Relaxed surfaces of Cu4Te5Se (Pmmn)

Miller indices refer to the conventional cell with roughly a = 8.2 Å, b = 8.7 Å, c = 6.8 Å. A slab's termination, or an adsorbate's site, needn't be the most stable one. Unless it was free, the lattice is the bulk crystal's, which may come from another functional.

A (011) slab (16 Cu, 4 Se and 20 Te atoms), relaxed in r2SCAN+rVV10 with the first 16 atoms held:
40
Lattice="8.0166 0 0 0 11.0323 0 0 0 24.0158" pbc="T T F"
Se 2.004 4.371 10.427
Te 6.012 4.355 10.447
Cu 2.004 6.863 10.632
Cu 6.012 7.044 10.681
Se 6.012 9.536 10.885
Te 2.004 9.552 10.865
Cu 0.121 3.503 11.56
Cu 3.887 3.503 11.56
Te 0.01 1.04 12.498
Te 3.998 1.04 12.498
Te 4.018 6.589 12.456
Te 8.007 6.589 12.456
Cu 6.012 10.383 13.238
Cu 2.004 10.478 13.4
Te 4.018 8.788 14.14
Te 8.007 8.788 14.14
Te 0.016 5.007 7.103
Te 3.992 5.007 7.103
Te 4.58 10.505 7.156
Te 7.445 10.505 7.156
Cu 6.012 3.57 7.997
Cu 2.004 3.598 8.141
Te 4.059 1.866 8.536
Te 7.965 1.866 8.536
Te 4.015 7.209 8.758
Te 8.01 7.209 8.758
Cu 4.125 10.322 9.662
Cu 7.9 10.322 9.662
Te 0.172 3.609 14.198
Te 3.837 3.609 14.198
Cu 0.571 0.931 14.977
Cu 3.438 0.931 14.977
Cu 4.085 6.254 15.066
Cu 7.94 6.254 15.066
Cu 6.012 3.264 15.473
Te 6.012 0.725 15.768
Cu 2.004 3.002 15.963
Se 6.012 5.51 16.221
Te 2.004 5.533 16.374
Se 2.004 0.81 16.782

A (211) slab (32 Cu, 8 Se and 40 Te atoms), relaxed in r2SCAN+rVV10 with the first 34 atoms held:
80
Lattice="11.0323 0 0 2.8747 13.3309 0 0 0 26.9733" pbc="T T F"
Te 1.04 3.322 11.384
Te 6.589 3.276 11.374
Te 2.51 9.954 11.358
Te 7.994 9.976 11.399
Se 11.324 7.122 11.748
Te 4.355 0.473 11.76
Cu 7.044 0.659 11.9
Cu 2.785 7.285 11.871
Se 9.536 0.822 12.023
Te 5.473 7.472 12.011
Te 8.788 4.622 12.387
Te 3.24 4.668 12.397
Te 4.709 11.3 12.371
Te 10.193 11.322 12.412
Cu 13.279 12.116 12.846
Cu 6.325 5.305 13.04
Cu 10.383 2.703 13.438
Cu 6.399 9.497 13.535
Cu 10.457 6.895 13.934
Cu 3.503 0.084 14.127
Te 1.04 0.9 14.602
Te 6.589 0.878 14.561
Te 2.51 7.531 14.577
Te 7.994 7.577 14.586
Te 11.309 4.728 14.962
Se 7.246 11.377 14.95
Cu 2.965 4.914 15.103
Cu 9.738 11.54 15.073
Se 5.457 5.077 15.226
Te 12.426 11.727 15.214
Te 3.24 2.246 15.615
Te 8.788 2.224 15.574
Te 4.709 8.877 15.59
Te 10.193 8.923 15.599
Te 6.742 5.732 7.769
Te 13.372 11.608 7.766
Te 11.468 5.255 8.076
Se 3.914 2.78 8.197
Te 8.31 12.056 8.195
Te 11.494 9.029 8.376
Te 9.595 3.315 8.713
Se 5.452 9.798 8.704
Cu 3.078 9.409 8.779
Cu 10.966 11.402 8.867
Te 4.231 13.322 8.936
Cu 3.935 0.606 9.138
Cu 5.732 3.89 9.12
Te 7.391 0.418 9.236
Cu 2.52 4.425 9.187
Te 8.5 7.235 9.24
Te 3.476 6.907 9.316
Cu 5.961 7.554 9.47
Cu 10.638 1.437 10.024
Cu 6.191 11.661 10.148
Cu 10.185 5.409 10.357
Cu 3.728 2.738 10.637
Cu 10.756 9.297 10.837
Cu 6.026 2.903 16.136
Cu 13.053 9.461 16.336
Cu 6.597 6.79 16.616
Cu 10.591 0.538 16.825
Cu 6.144 10.763 16.949
Cu 10.821 4.646 17.503
Te 8.282 4.965 17.734
Te 2.273 5.292 17.657
Te 9.39 11.782 17.737
Cu 3.229 7.774 17.786
Cu 12.847 11.594 17.835
Cu 11.05 8.31 17.853
Te 4.393 12.209 18.038
Cu 5.816 0.798 18.106
Cu 2.671 2.79 18.195
Se 11.33 2.402 18.269
Te 7.187 8.885 18.26
Te 5.287 3.17 18.598
Te 8.471 0.144 18.779
Se 12.868 9.419 18.777
Te 5.314 6.945 18.897
Te 3.41 0.591 19.207
Te 10.04 6.468 19.205

A (100) slab (16 Cu, 4 Se and 20 Te atoms), relaxed in r2SCAN+rVV10:
40
Lattice="6.7081 0 0 0 8.7586 0 0 0 30.2734" pbc="T T F"
Te 1.387 5.145 7.351
Te 1.387 7.993 7.351
Te 1.103 2.19 8.903
Cu 2.828 6.569 8.898
Se 5.179 6.569 9.134
Cu 6.508 4.504 9.25
Cu 6.508 8.634 9.25
Cu 2.594 2.19 10.978
Te 4.924 0.803 11.082
Te 4.924 3.576 11.082
Cu 3.892 6.569 11.144
Te 1.602 5.187 11.229
Te 1.602 7.951 11.229
Se 1.326 2.19 13.023
Cu 6.639 0.129 13.15
Cu 6.639 4.25 13.15
Te 5.276 6.569 13.232
Cu 2.792 2.19 14.878
Te 5.028 0.805 15.146
Te 5.028 3.574 15.146
Te 1.68 5.185 15.127
Te 1.68 7.953 15.127
Cu 3.916 6.569 15.395
Te 1.433 2.19 17.041
Cu 0.069 4.508 17.124
Cu 0.069 8.63 17.124
Se 5.382 6.569 17.25
Te 5.106 0.808 19.045
Te 5.106 3.571 19.045
Cu 2.816 2.19 19.13
Te 1.784 5.182 19.192
Te 1.784 7.956 19.192
Cu 4.114 6.569 19.295
Cu 0.2 0.124 21.023
Cu 0.2 4.255 21.023
Se 1.529 2.19 21.139
Cu 3.881 2.19 21.375
Te 5.605 6.569 21.37
Te 5.321 0.766 22.922
Te 5.321 3.614 22.922

A (010) slab (16 Cu, 4 Se and 20 Te atoms), relaxed in r2SCAN+rVV10:
40
Lattice="6.7081 0 0 0 8.0166 0 0 0 31.6043" pbc="T T F"
Te 1.949 0.062 7.807
Te 1.949 3.946 7.807
Cu 0.954 6.012 9.033
Cu 4.093 0 9.169
Te 5.564 2.004 9.155
Cu 4.093 4.008 9.169
Se 5.289 6.012 9.301
Te 1.825 0.021 10.601
Te 1.825 3.987 10.601
Cu 6.6 6.012 11.415
Cu 0.165 2.004 11.458
Te 5.132 0.07 12.208
Te 5.132 3.938 12.208
Cu 2.869 0.113 13.536
Cu 2.869 3.895 13.536
Se 1.451 2.004 13.575
Te 1.456 6.012 13.55
Te 5.094 0.026 14.977
Te 5.094 3.982 14.977
Cu 0.066 2.004 15.739
Cu 6.643 6.012 15.865
Te 1.614 4.035 16.628
Te 1.614 7.99 16.628
Se 5.257 6.012 18.029
Te 5.253 2.004 18.054
Cu 3.839 4.122 18.068
Cu 3.839 7.903 18.068
Te 1.576 4.079 19.397
Te 1.576 7.946 19.397
Cu 6.544 6.012 20.147
Cu 0.108 2.004 20.189
Te 4.883 4.03 21.004
Te 4.883 7.995 21.004
Se 1.419 2.004 22.304
Cu 2.615 0 22.435
Cu 2.615 4.008 22.435
Te 1.144 6.012 22.45
Cu 5.754 2.004 22.571
Te 4.759 4.07 23.797
Te 4.759 7.955 23.797

A (112) slab (32 Cu, 8 Se and 40 Te atoms), relaxed in r2SCAN+rVV10 with the first 30 atoms held:
80
Lattice="11.8734 0 0 -1.0484 13.597 0 0 0 25.8684" pbc="T T F"
Te 0.262 0.04 10.946
Cu 1.173 8.634 10.934
Te 3.293 6.217 10.966
Te 2.769 13.042 11.012
Cu 4.52 2.057 11.387
Cu 10.457 2.092 11.449
Se 8.905 3.995 11.925
Te 5.337 4.59 11.888
Cu 7.109 9.165 11.871
Te 4.812 11.415 11.935
Te 0.6 3.658 12.417
Se 8.381 11.078 12.427
Cu 10.177 5.907 12.481
Te 0.076 10.482 12.464
Cu 6.829 12.98 12.904
Cu 0.893 13.015 12.965
Te 2.644 2.031 13.34
Te 6.199 1.435 13.406
Cu 4.24 6.438 13.418
Te 2.119 8.855 13.386
Te 9.754 1.073 13.883
Cu 7.634 3.49 13.852
Te 9.23 7.898 13.93
Te 5.675 8.493 13.864
Cu 9.932 10.51 14.305
Cu 3.996 10.545 14.366
Cu 1.697 4.021 14.788
Se 2.444 12.448 14.843
Te 10.749 13.043 14.806
Te 11.273 6.271 14.852
Te 4.773 5.868 6.891
Te 1.468 12.747 6.982
Te 4.24 12.463 7.279
Te 2.035 5.488 7.442
Te 8.142 11.282 7.99
Cu 3.937 3.879 8.187
Cu 0.678 10.703 8.166
Te 9.123 4.956 8.304
Cu 3.587 7.511 8.408
Te 5.716 9.233 8.357
Te 11.099 3.119 8.923
Te 10.311 9.848 8.946
Cu 1.948 0.361 9.108
Te 5.987 2.637 9.126
Se 2.387 9.414 9.117
Cu 9.611 7.336 9.266
Cu 6.057 0.056 9.4
Cu 4.173 11.095 9.449
Se 2.708 2.544 9.626
Cu 1.289 4.528 9.955
Te 7.179 7.487 10.007
Cu 7.359 4.639 10.197
Cu 9.17 11.861 10.276
Te 8.461 0.216 10.438
Te -0.212 6.635 10.547
Se 2.828 5.981 15.289
Te 6.005 12.285 15.304
Te 6.569 5.163 15.423
Cu 5.13 0.527 15.568
Cu 7.28 7.738 15.898
Cu 1.426 7.989 15.886
Cu 10.492 1.289 16.347
Te 8.752 3.7 16.414
Te -0.033 10.239 16.392
Te 8.276 10.351 16.406
Cu 0.837 12.74 16.56
Te 4.12 2.737 16.829
Te 0.261 3.255 16.803
Cu 4.511 5.512 16.838
Te 3.389 9.554 16.865
Cu 7.836 12.803 16.998
Cu 10.264 5.653 17.158
Cu 10.106 8.899 17.603
Cu 8.22 1.577 17.703
Te 5.298 7.784 17.765
Se 8.574 7.189 17.924
Te 5.868 0.917 18.049
Te 1.927 1.254 18.001
Te 0.134 7.268 18.127
Se 10.077 0.434 18.508

A (021) slab (24 Cu, 6 Se and 30 Te atoms), relaxed in r2SCAN+rVV10 with the first 24 atoms held:
60
Lattice="8.0166 0 0 0 16.0221 0 0 0 25.7766" pbc="T T F"
Te 4.018 9.463 10.797
Te 8.007 9.463 10.797
Te 0.01 5.73 11.312
Te 3.998 5.73 11.312
Se 2.004 2.428 11.814
Te 6.012 2.407 11.828
Cu 0.121 1.233 12.594
Cu 3.887 1.233 12.594
Te 0.01 14.621 12.66
Te 3.998 14.621 12.66
Cu 2.004 4.711 12.835
Cu 6.012 12.781 12.797
Cu 6.012 4.865 12.941
Cu 2.004 12.817 12.98
Te 4.018 10.977 13.117
Te 8.007 10.977 13.117
Cu 4.129 8.343 13.183
Cu 7.896 8.343 13.183
Te 2.004 7.169 13.949
Se 6.012 7.148 13.963
Te 4.018 3.846 14.464
Te 8.007 3.846 14.464
Te 0.01 0.113 14.98
Te 3.998 0.113 14.98
Te 4.574 14.901 7.19
Te 7.451 14.901 7.19
Se 2.004 8.195 8.236
Te 6.012 8.267 8.157
Te 0.012 4.308 8.901
Te 3.996 4.308 8.901
Cu 0.088 7.05 9.038
Cu 3.92 7.05 9.038
Te 4.064 0.773 9.218
Te 7.961 0.773 9.218
Cu 6.012 2.591 9.256
Cu 2.004 2.609 9.402
Cu 2.004 10.235 9.458
Cu 6.012 10.448 9.54
Cu 4.13 13.907 9.462
Cu 7.895 13.907 9.462
Te 2.004 12.754 10.16
Se 6.012 12.732 10.287
Se 2.004 12.866 15.49
Te 6.012 12.844 15.616
Cu 2.004 15.15 16.236
Cu 0.122 11.691 16.315
Cu 3.887 11.691 16.315
Cu 6.012 15.363 16.319
Cu 6.012 6.967 16.374
Cu 2.004 6.985 16.52
Te 0.055 8.803 16.559
Te 3.953 8.803 16.559
Cu 4.097 2.526 16.739
Cu 7.928 2.526 16.739
Te 4.02 5.268 16.876
Te 8.005 5.268 16.876
Se 6.012 1.381 17.54
Te 2.004 1.309 17.619
Te 0.566 10.697 18.586
Te 3.442 10.697 18.586

A (121) slab (32 Cu, 8 Se and 40 Te atoms), relaxed in r2SCAN+rVV10 with the first 32 atoms held:
80
Lattice="10.4529 0 0 -1.8432 13.5122 0 0 0 28.2347" pbc="T T F"
Cu 4.634 5.542 11.533
Cu -1.514 12.411 11.665
Te 7.215 6.079 12.246
Cu 8.739 8.232 12.233
Te 6.327 12.866 12.22
Se 0.646 8.145 12.307
Se 1.197 1.052 12.593
Cu 3.557 0.965 12.667
Te 5.081 3.118 12.654
Te 4.126 9.843 12.68
Cu 1.514 10.299 13.235
Cu 7.662 3.655 13.367
Cu 1.174 6.391 13.799
Te -0.179 4.13 13.905
Te -1.067 10.917 13.879
Te 3.704 6.172 13.987
Te 2.444 12.62 14.248
Te 8.171 1.15 14.329
Te 7.215 7.875 14.356
Cu 4.974 12.401 14.435
Cu 0.329 1.625 14.868
Cu 4.634 8.493 14.999
Te 2.91 2.162 15.581
Se 6.794 4.228 15.641
Cu 4.434 4.315 15.567
Te 2.022 8.949 15.554
Se 5.502 10.647 15.928
Te -0.179 5.926 16.015
Cu 7.862 10.56 16.002
Te -1.067 12.713 15.988
Cu 7.662 6.381 16.57
Cu 1.514 13.249 16.702
Te 8.511 12.127 7.176
Te 3.825 0.777 7.363
Te 9.443 5.038 7.632
Cu 0.332 12.601 8.264
Cu -1.011 10.318 8.646
Te 1.791 3.514 8.687
Cu 4.339 2.83 8.761
Te 1.496 10.031 8.833
Te -0.727 7.409 8.939
Se 5.076 12.24 8.906
Cu 2.755 12.391 8.903
Cu 7.572 4.52 9.175
Se 5.32 4.921 9.219
Te 10.274 0.344 9.348
Cu 7.74 0.713 10.035
Cu 1.609 7.706 10.13
Te 4.197 8.098 10.507
Cu 5.418 10.525 10.473
Te 5.252 1.28 10.573
Te 7.955 10.097 10.698
Cu 0.76 2.697 10.912
Te 8.629 3.009 10.89
Te 1.973 5.181 10.886
Te 1.129 11.889 10.98
Te 6.018 0.098 17.349
Te 9.815 2.271 17.345
Cu 7.231 2.583 17.322
Te 5.019 6.903 17.254
Te 8.646 8.695 17.537
Te 2.739 4 17.662
Te 1.951 10.694 17.728
Cu 0.73 8.267 17.762
Cu 4.539 11.086 18.105
Cu 0.251 4.567 18.2
Te 8.17 4.936 18.886
Se 2.671 0.359 19.016
Cu 0.419 0.76 19.06
Cu 3.393 6.401 19.332
Se 1.072 6.552 19.329
Te 6.875 11.383 19.295
Te 4.652 8.761 19.402
Te 6.2 1.766 19.548
Cu 3.652 2.449 19.474
Cu 7.159 8.474 19.589
Cu 5.816 6.191 19.971
Te 9.001 0.242 20.603
Te 4.166 4.503 20.871
Te 8.09 6.665 21.059

A (101) slab (24 Cu, 6 Se and 30 Te atoms), relaxed in r2SCAN+rVV10:
60
Lattice="8.7586 0 0 0 10.4529 0 0 0 29.29" pbc="T T F"
Te 2.19 2.002 6.876
Cu 2.19 10.302 7.988
Te 5.12 0.274 8.137
Te 8.018 0.274 8.137
Te 0.814 5.238 8.061
Te 3.565 5.238 8.061
Cu 0.116 2.76 8.323
Cu 4.263 2.76 8.323
Se 6.569 3.508 8.988
Cu 2.19 6.579 9.843
Se 2.19 9.025 9.849
Cu 6.569 5.488 10.067
Cu 0.085 10.118 10.691
Cu 4.295 10.118 10.691
Te 5.178 7.496 10.808
Te 7.96 7.496 10.808
Te 0.816 2.241 10.868
Te 3.563 2.241 10.868
Cu 6.569 3.178 11.402
Te 6.569 0.605 11.802
Te 2.19 6.113 12.339
Cu 2.19 3.591 12.639
Te 5.182 4.466 13.34
Te 7.956 4.466 13.34
Te 0.806 9.678 13.331
Te 3.573 9.678 13.331
Cu 4.468 7.098 13.386
Cu 8.669 7.098 13.386
Cu 6.569 10.372 14.254
Se 6.569 7.997 14.361
Se 2.19 3.074 14.929
Cu 2.19 0.699 15.036
Cu 0.089 3.974 15.904
Cu 4.29 3.974 15.904
Te 0.803 6.605 15.95
Te 3.577 6.605 15.95
Te 5.186 1.393 15.959
Te 7.952 1.393 15.959
Cu 6.569 7.48 16.651
Te 6.569 4.959 16.951
Te 2.19 0.013 17.488
Cu 2.19 7.893 17.888
Te 5.195 8.831 18.422
Te 7.943 8.831 18.422
Te 0.799 3.576 18.482
Te 3.581 3.576 18.482
Cu 4.464 0.954 18.599
Cu 8.674 0.954 18.599
Cu 2.19 5.584 19.223
Se 6.569 2.047 19.441
Cu 6.569 4.492 19.447
Se 2.19 7.563 20.302
Cu 4.495 8.312 20.967
Cu 8.643 8.312 20.967
Te 0.741 0.345 21.153
Te 3.639 0.345 21.153
Te 5.193 5.834 21.229
Te 7.944 5.834 21.229
Cu 6.569 0.769 21.302
Te 6.569 9.07 22.414

A (031) slab (32 Cu, 8 Se and 40 Te atoms), relaxed in r2SCAN+rVV10 with the first 38 atoms held:
80
Lattice="8.0166 0 0 0 21.9477 0 0 0 27.5295" pbc="T T F"
Cu 4.129 13.102 11.972
Cu 7.896 13.102 11.972
Se 2.004 1.348 12.311
Te 6.012 1.325 12.321
Te 4.018 15.71 12.347
Te 8.007 15.71 12.347
Cu 6.012 17.542 12.333
Te 0.01 4.687 12.369
Te 3.998 4.687 12.369
Te 4.018 8.454 12.484
Te 8.007 8.454 12.484
Te 2.004 11.816 12.531
Se 6.012 11.793 12.541
Cu 2.004 17.547 12.52
Te 0.01 19.379 12.505
Te 3.998 19.379 12.505
Cu 0.121 0.04 12.881
Cu 3.887 0.04 12.881
Cu 2.004 3.428 13.7
Cu 6.012 3.562 13.83
Cu 4.129 6.951 14.649
Cu 7.896 6.951 14.649
Te 4.018 9.559 15.024
Te 8.007 9.559 15.024
Cu 6.012 11.392 15.01
Se 2.004 17.145 14.988
Te 6.012 17.122 14.998
Te 0.01 20.484 15.046
Te 3.998 20.484 15.046
Te 4.018 2.303 15.161
Te 8.007 2.303 15.161
Se 6.012 5.642 15.218
Te 2.004 5.665 15.208
Cu 2.004 11.396 15.197
Te 0.01 13.228 15.182
Te 3.998 13.228 15.182
Cu 0.121 15.837 15.558
Cu 3.887 15.837 15.558
Te 4.592 20.574 7.193
Te 7.433 20.574 7.193
Cu 4.068 19.484 9.444
Cu 7.957 19.484 9.444
Te 4.05 0.254 9.455
Te 7.974 0.254 9.455
Te 0.013 3.747 9.743
Te 3.995 3.747 9.743
Te 6.012 7.742 9.681
Cu 6.012 2.002 9.824
Se 2.004 7.677 9.757
Te 0.09 14.49 9.844
Te 3.919 14.49 9.844
Te 2.004 18.116 9.861
Se 6.012 18.209 9.915
Cu 2.004 1.993 9.978
Cu 6.012 15.875 10.345
Cu 0.091 6.402 10.359
Cu 3.917 6.402 10.359
Cu 2.004 9.47 11.339
Cu 6.012 9.648 11.437
Cu 2.004 19.29 16.093
Cu 6.012 19.468 16.191
Cu 4.1 0.589 17.171
Cu 7.925 0.589 17.171
Cu 2.004 13.063 17.185
Cu 6.012 4.998 17.552
Se 2.004 10.73 17.614
Cu 2.004 4.989 17.706
Te 6.012 10.823 17.669
Te 4.098 14.448 17.685
Te 7.927 14.448 17.685
Te 4.021 3.243 17.787
Te 8.004 3.243 17.787
Te 2.004 21.196 17.848
Se 6.012 21.262 17.773
Te 0.042 6.736 18.075
Te 3.966 6.736 18.075
Cu 0.06 9.454 18.085
Cu 3.949 9.454 18.085
Te 0.584 8.364 20.336
Te 3.424 8.364 20.336

A (131) slab (40 Cu, 10 Se and 50 Te atoms), relaxed in r2SCAN+rVV10 with the first 36 atoms held:
100
Lattice="10.4529 0 0 2.4617 17.7458 0 0 0 26.8525" pbc="T T F"
Cu 3.636 16.94 11.28
Cu 2.79 12.058 11.433
Te 6.165 16.689 11.422
Cu 1.514 3.138 11.46
Se 9.807 7.448 11.631
Cu 1.714 7.349 11.687
Te 7.215 0.547 12.105
Te 3.238 9.466 12.079
Te 9.386 3.625 12.208
Te 5.372 12.451 12.235
Cu 6.896 14.568 12.626
Se 9.256 14.469 12.682
Cu 4.634 1.033 12.853
Te 2.444 5.228 12.891
Cu 5.819 9.859 12.88
Cu 4.974 4.977 13.034
Te 6.327 7.218 13.354
Te 2.282 16.067 13.368
Te 2.022 1.377 13.484
Te 8.43 10.225 13.498
Cu 9.784 12.466 13.819
Cu 8.939 7.584 13.972
Te 1.861 12.215 13.961
Cu 10.124 16.41 13.999
Cu 7.862 2.875 14.227
Se 5.502 2.974 14.17
Te 9.386 4.992 14.618
Te 5.372 13.818 14.644
Te 7.543 16.896 14.747
Te 11.52 7.977 14.774
Se 4.951 9.995 15.221
Cu 2.591 10.094 15.165
Te 8.592 0.754 15.43
Cu 1.514 5.385 15.419
Cu 2.79 14.305 15.392
Cu 0.669 0.503 15.573
Te 1.251 3.404 7.251
Te 7.958 12.362 7.288
Se 5.13 5.88 7.479
Te 4.905 16.412 7.78
Cu 3.231 4.767 8.057
Te 10.437 10.548 8.096
Te 11.167 14.88 8.135
Cu 1.868 1.111 8.215
Te 4.459 1.486 8.356
Te 8.14 7.549 8.381
Cu 3.278 14.691 8.634
Te 8.041 3.567 8.84
Cu 5.538 3.953 8.811
Se 3.816 12.35 8.924
Cu 6.106 11.791 8.951
Cu 7.18 16.604 9.005
Cu 5.66 7.564 9.121
Te 9.774 17.172 9.201
Te 1.066 4.963 9.527
Cu 2.296 10.602 9.451
Te 7.653 13.992 9.485
Te 3.157 8.158 9.563
Cu 9.262 9.199 10.017
Se 0.564 1.176 10.209
Cu 8.665 1.486 10.16
Cu 8.938 5.609 10.247
Te 6.683 9.67 10.232
Cu 10.121 14.205 10.427
Te 10.506 11.434 10.713
Te 4.168 2.841 10.766
Te 6.372 5.752 11.024
Te 2.22 14.606 11.042
Te 2.085 2.837 15.811
Te 8.386 11.691 15.829
Te 4.252 6.009 16.139
Te 10.589 14.602 16.086
Cu 4.636 3.238 16.426
Te 8.075 7.773 16.621
Cu 5.819 11.834 16.606
Se 3.741 16.267 16.643
Cu 6.092 15.957 16.692
Cu 5.496 8.244 16.835
Te 11.601 9.285 17.29
Te 3.239 12.48 17.326
Te 7.105 3.452 17.368
Cu 2.009 6.841 17.402
Te 4.984 0.271 17.652
Cu 9.097 9.879 17.731
Cu 7.578 0.839 17.847
Se 10.942 5.093 17.928
Cu 8.652 5.652 17.902
Cu 9.219 13.49 18.041
Te 6.717 13.877 18.012
Cu 1.027 2.752 18.219
Te 6.618 9.894 18.471
Te 10.299 15.957 18.496
Cu 2.436 16.332 18.637
Te 3.591 2.563 18.717
Te 4.321 6.895 18.757
Cu 11.526 12.676 18.795
Te 9.853 1.031 19.072
Se 9.628 11.563 19.373
Te 6.8 5.081 19.565
Te 3.054 14.039 19.601

A (221) slab (32 Cu, 8 Se and 40 Te atoms), relaxed in r2SCAN+rVV10 with the first 32 atoms held:
80
Lattice="11.8734 0 0 5.4125 14.6617 0 0 0 25.6799" pbc="T T F"
Te 12.66 3.854 10.705
Se 15.366 11.162 10.694
Te 4.341 3.849 11.304
Te 7.061 11.185 11.29
Cu 10.981 9.286 11.419
Cu 5.044 9.351 11.448
Cu 2.465 1.908 11.526
Cu 8.402 1.973 11.555
Te 0.448 0.074 11.684
Te 3.168 7.411 11.671
Se 4.017 0.097 12.28
Te 6.723 7.405 12.27
Cu 14.095 11.908 12.541
Cu 11.225 4.505 12.704
Te 10.278 6.967 12.678
Te 12.998 14.303 12.665
Te 6.385 3.094 13.015
Te 9.105 10.431 13.002
Cu 8.158 12.893 12.975
Cu 5.288 5.49 13.139
Se 9.954 2.639 13.4
Te 12.66 9.993 13.41
Te 1.648 2.662 13.996
Te 4.341 9.987 14.009
Cu 5.568 0.763 14.125
Cu 11.505 0.828 14.154
Cu 14.339 8.047 14.232
Cu 8.402 8.111 14.26
Te 12.322 6.212 14.39
Te 15.041 13.549 14.376
Se 4.017 6.236 14.985
Te 6.723 13.543 14.975
Te 1.112 2.008 7.307
Te 3.718 9.35 7.355
Te 6.425 12.223 7.899
Se 3.602 4.766 7.952
Cu 3.983 6.982 8.147
Te 7.093 4.885 8.509
Te 9.746 12.213 8.474
Cu 6.193 14.601 8.761
Te 3.26 1.247 8.945
Cu 5.172 3.187 8.936
Cu 11.227 2.618 9.044
Te 5.908 8.622 8.955
Cu 7.973 10.393 8.996
Cu 13.936 10.091 9.159
Te 6.718 1.164 9.504
Se 9.413 8.56 9.536
Cu 2.401 5.65 9.793
Te 10.107 0.467 9.892
Cu 4.964 12.821 9.914
Te 12.849 7.903 9.961
Te 9.23 4.084 10.064
Cu 7.949 6.771 10.078
Te 11.879 11.479 10.125
Cu 10.492 13.962 10.264
Cu 8.891 3.436 15.416
Te 7.504 5.919 15.554
Cu 11.434 10.627 15.602
Te 10.153 13.314 15.616
Te 6.534 9.495 15.719
Te 3.864 2.269 15.788
Cu 2.545 4.577 15.765
Cu 5.109 11.748 15.887
Se 9.97 8.838 16.144
Te 7.253 1.572 16.176
Cu 5.447 7.307 16.521
Cu 2.743 0.118 16.636
Te 10.71 1.489 16.735
Cu 11.409 7.005 16.684
Te 13.475 8.776 16.725
Cu 14.211 14.211 16.744
Cu 1.317 2.796 16.919
Te 9.637 5.185 17.206
Te 12.29 12.512 17.171
Cu 15.4 10.415 17.533
Se 15.781 12.632 17.728
Te 12.958 5.175 17.781
Te 3.791 8.048 18.325
Te 0.985 0.728 18.373
